Relaxed point defects in Ag2HgGeSeS3 (Cm)

Each is one defect in a periodic cell, named by the atoms that it adds and removes. Nearby atoms may have rearranged, and its site needn't be the most stable one. Unless it was free, the lattice is the bulk crystal's, which may come from another functional.

Ga in place of one Ge atom (Ag12GaGe5Hg6S18Se6, charge +1), loosely relaxed in r2SCAN:
48
Lattice="-8.0665 3.9882 5.8857 8.1836 -3.9882 5.9008 8.125 7.9765 0.0076" pbc="T T T"
S 2.141 2.182 1.462
S 6.176 6.178 1.524
Hg 1.443 0.022 2.547
Hg 5.972 3.932 2.85
Ge 1.984 3.968 2.852
Ge 10.086 4.016 2.93
Ge 5.955 7.923 2.915
S 0.169 3.968 4.129
S 8.261 3.942 4.189
S 4.119 7.857 4.157
Se -4.334 3.976 4.389
Se 3.815 3.952 4.372
Se 11.932 4.006 4.417
Se 7.795 7.876 4.426
Se -0.194 8.111 4.412
S 5.064 0.019 4.574
Se 7.41 -0.028 4.594
Ag 0.155 5.847 5.739
Ag 0.137 2.134 5.783
Ag -3.881 6.145 5.805
Ag 4.193 9.719 5.775
Ag 8.274 2.129 5.922
Ag 8.266 -2.19 5.978
Ag 4.174 -1.841 5.965
Ag 4.182 1.875 6.004
Ag 12.374 1.893 5.977
Ag 8.257 5.694 5.951
Ag 4.177 6.091 5.953
Ag 0.214 10.305 5.969
S -1.94 2.107 7.218
S -1.881 5.865 7.238
S 10.262 1.744 7.362
S 2.057 1.775 7.358
S 6.19 5.796 7.405
S 2.049 6.246 7.372
S 10.236 6.234 7.377
S 2.216 9.767 7.411
S 6.177 -2.256 7.467
S 6.221 2.253 7.468
Ga -1.971 3.981 8.39
Hg 2.529 4.007 8.378
Hg 10.063 3.977 8.698
Hg 5.998 8.044 8.743
Ge 2.02 -0.001 8.789
Hg 6.024 0.001 8.777
Ge 6.168 4.045 8.804
S 0.185 0.061 10.044
S 4.356 4.069 10.13

Ga in place of one Ge atom (Ag12GaGe5Hg6S18Se6, charge +2, atomic moments summing to 0.8 μB), loosely relaxed in r2SCAN:
48
Lattice="-8.0665 3.9882 5.8857 8.1836 -3.9882 5.9008 8.125 7.9765 0.0076" pbc="T T T"
S 2.132 2.175 1.454
S 6.178 6.188 1.506
Hg 1.458 0.005 2.538
Ge 1.985 3.956 2.842
Hg 5.969 3.964 2.829
Ge 10.096 4.014 2.907
Ge 5.959 7.922 2.909
S 0.186 3.965 4.147
S 8.264 3.904 4.172
S 4.137 7.85 4.171
Se 3.823 3.922 4.37
Se -4.339 3.973 4.407
Se 11.936 4.043 4.415
Se 7.807 7.874 4.419
Se -0.181 8.119 4.418
S 5.119 0.013 4.624
Se 7.414 -0.024 4.635
Ag 0.13 5.852 5.734
Ag 0.111 2.125 5.785
Ag -3.886 6.148 5.809
Ag 4.185 9.714 5.784
Ag 12.371 1.912 5.94
Ag 8.25 5.666 5.897
Ag 4.19 6.064 5.927
Ag 0.197 10.341 5.92
Ag 8.227 -2.245 6.003
Ag 4.116 -1.813 5.988
Ag 4.163 1.865 6.011
Ag 8.266 2.179 5.954
S -1.944 2.103 7.236
S -1.884 5.869 7.256
S 2.058 6.251 7.35
S 10.278 1.741 7.366
S 2.049 1.791 7.362
S 6.204 5.789 7.391
S 10.195 6.229 7.393
S 2.192 9.761 7.387
S 6.148 -2.236 7.474
S 6.214 2.234 7.479
Ga -1.965 3.981 8.386
Hg 2.567 4.029 8.364
Hg 10.088 3.961 8.719
Hg 5.989 8.012 8.724
Ge 2.035 0.012 8.785
Hg 6.043 0.002 8.838
Ge 6.184 4.047 8.801
S 0.183 0.102 10.029
S 4.378 4.067 10.135

Ga in place of one Ge atom (Ag24GaGe11Hg12S36Se12, charge -1), relaxed in r2SCAN:
96
Lattice="-12.2461 0 -5.9046 -0.117 7.9765 -11.7865 -0.117 -7.9765 -11.7865" pbc="T T T"
Hg -10.474 -0.003 -26.445
S -8.264 -0.004 -25.241
Se -4.621 0.006 -25.045
Ag -12.323 -2.201 -23.584
Ag -8.255 -1.835 -23.558
Ag -8.258 1.83 -23.569
Ag -12.321 2.203 -23.575
S -6.261 -2.221 -22.096
S -10.349 -1.782 -22.086
S -10.348 1.781 -22.084
S -6.269 2.221 -22.095
Hg -10.528 -3.99 -20.712
Ge -10.446 -0.001 -20.719
Hg -6.452 -0.003 -20.745
Ge -2.315 0 -20.714
Hg -10.525 3.985 -20.708
S -8.2 -3.977 -19.439
S -12.272 -0.003 -19.434
S -4.143 -0.001 -19.43
S -8.2 3.976 -19.435
Se -4.545 -3.998 -19.178
Se -8.607 0.002 -19.202
Se -0.496 0.005 -19.178
Se -4.546 4.006 -19.178
Ag -12.252 -6.209 -17.675
Ag -8.224 -5.746 -17.656
Ag -8.183 -2.201 -17.674
Ag -12.258 -1.792 -17.678
Ag -4.151 -1.79 -17.665
Ag -12.254 1.79 -17.685
Ag -4.146 1.791 -17.673
Ag -8.185 2.198 -17.669
Ag -8.219 5.753 -17.664
Ag -12.256 6.21 -17.67
S -6.218 -6.192 -16.242
S -10.29 -5.783 -16.168
S -10.272 -2.205 -16.202
S -2.154 -2.209 -16.192
S -6.214 -1.783 -16.178
S -6.21 1.782 -16.179
S -10.272 2.202 -16.203
S -2.153 2.209 -16.192
S -10.29 5.781 -16.169
S -6.221 6.193 -16.239
Hg -6.422 -4.08 -14.922
Hg -6.42 4.075 -14.924
Ge -10.375 -3.991 -14.83
Ge -2.262 -3.991 -14.816
Hg -10.444 -0.007 -14.833
Ge -6.315 -0.001 -14.823
Hg -2.348 -0.002 -14.835
Ge -10.374 3.988 -14.833
Ge -2.261 3.99 -14.816
S -4.093 -3.979 -13.556
S -4.092 3.972 -13.557
S -12.2 -3.979 -13.538
S -8.137 -0.004 -13.535
S -12.198 3.976 -13.539
Se -8.535 -3.96 -13.323
Se -0.431 -3.991 -13.283
Se -4.489 0.004 -13.293
Se -8.535 3.966 -13.323
Se -0.43 3.998 -13.282
Ag -4.08 -5.787 -11.805
Ag -12.188 -2.206 -11.779
Ag -4.073 -2.213 -11.787
Ag -8.127 -1.783 -11.772
Ag -8.126 1.781 -11.781
Ag -12.198 2.205 -11.772
Ag -4.075 2.213 -11.779
Ag -4.072 5.79 -11.823
S -2.095 -6.198 -10.299
S -6.142 -2.201 -10.291
S -10.203 -1.78 -10.299
S -2.091 -1.785 -10.295
S -10.204 1.779 -10.302
S -2.09 1.783 -10.295
S -6.144 2.201 -10.292
S -2.096 6.197 -10.298
Ge -6.253 -3.987 -8.926
Hg -2.27 -4.01 -8.916
Ge -10.316 0.001 -8.927
Hg -6.328 -0.002 -8.891
Ge -2.187 -0.002 -8.929
Ge -6.251 3.988 -8.926
Hg -2.269 4.004 -8.917
S -12.15 -0.001 -7.659
S -4.001 -0.003 -7.629
Se -8.497 0.007 -7.385
Se -0.356 0.003 -7.399
Ag -4.004 -1.765 -5.839
Ag -3.997 1.764 -5.847
S -2.011 -2.203 -4.383
S -2.014 2.2 -4.379
Ga -6.223 0.001 -3.036
Hg -2.29 -0.008 -2.958

One Se vacancy (Ag16Ge8Hg8S24Se7), relaxed in HSE06:
63
Lattice="8.1062 7.9981 -0.0032 0 15.9962 0 0.101 -7.9981 11.9094" pbc="T T T"
Ag 4.009 5.868 0.041
Ag 0.052 6.158 0.036
Ag 0.052 9.839 0.036
Ag 4.009 10.128 0.041
S 1.978 2.194 1.486
S 6.038 6.264 1.492
S 6.038 9.732 1.492
S 1.978 13.802 1.486
S 6.087 14.219 1.545
S 6.087 17.773 1.545
S 1.996 5.745 1.611
S 1.996 10.252 1.611
Hg 2.51 15.996 2.529
Hg 5.934 4.106 2.717
Hg 5.934 11.89 2.717
Ge 1.967 3.949 2.918
Ge 1.967 12.047 2.918
Ge 6.116 15.996 2.896
Hg 2.144 7.998 3.098
Ge 6.392 7.998 3.07
S 0.115 3.845 4.16
S 4.339 7.998 4.226
S 0.115 12.151 4.16
S 4.328 15.996 4.253
Se 3.833 3.946 4.361
Se 3.833 12.05 4.361
Se 7.942 15.996 4.393
Ag 0.058 5.736 5.851
Ag 4.111 6.149 5.904
Ag 4.111 9.847 5.904
Ag 0.058 10.26 5.851
Ag 4.175 1.866 5.997
Ag 4.175 14.13 5.997
Ag 0.145 -2.428 6.167
Ag 0.145 2.428 6.167
S 2.06 6.211 7.443
S 2.06 9.785 7.443
S 2.127 -1.782 7.513
S 2.127 1.782 7.513
S 6.186 2.22 7.5
S 6.112 5.792 7.473
S 6.112 10.204 7.473
S 6.186 13.776 7.5
Ge 6.099 4.009 8.834
Ge 2.01 7.998 8.786
Ge 6.099 11.987 8.834
Ge 2.027 0 8.858
Hg 6.086 0 8.882
Hg 2.074 4.059 8.874
Hg 6.097 7.998 8.87
Hg 2.074 11.937 8.874
S 0.241 7.998 10.141
S 0.225 0 10.173
S 4.308 3.988 10.166
S 4.308 12.008 10.166
Se 3.879 0 10.333
Se 7.961 4.04 10.304
Se 3.865 7.998 10.282
Se 7.961 11.956 10.304
Ag 8.103 1.865 11.857
Ag 4.182 5.859 11.891
Ag 4.182 10.137 11.891
Ag 8.103 14.131 11.857
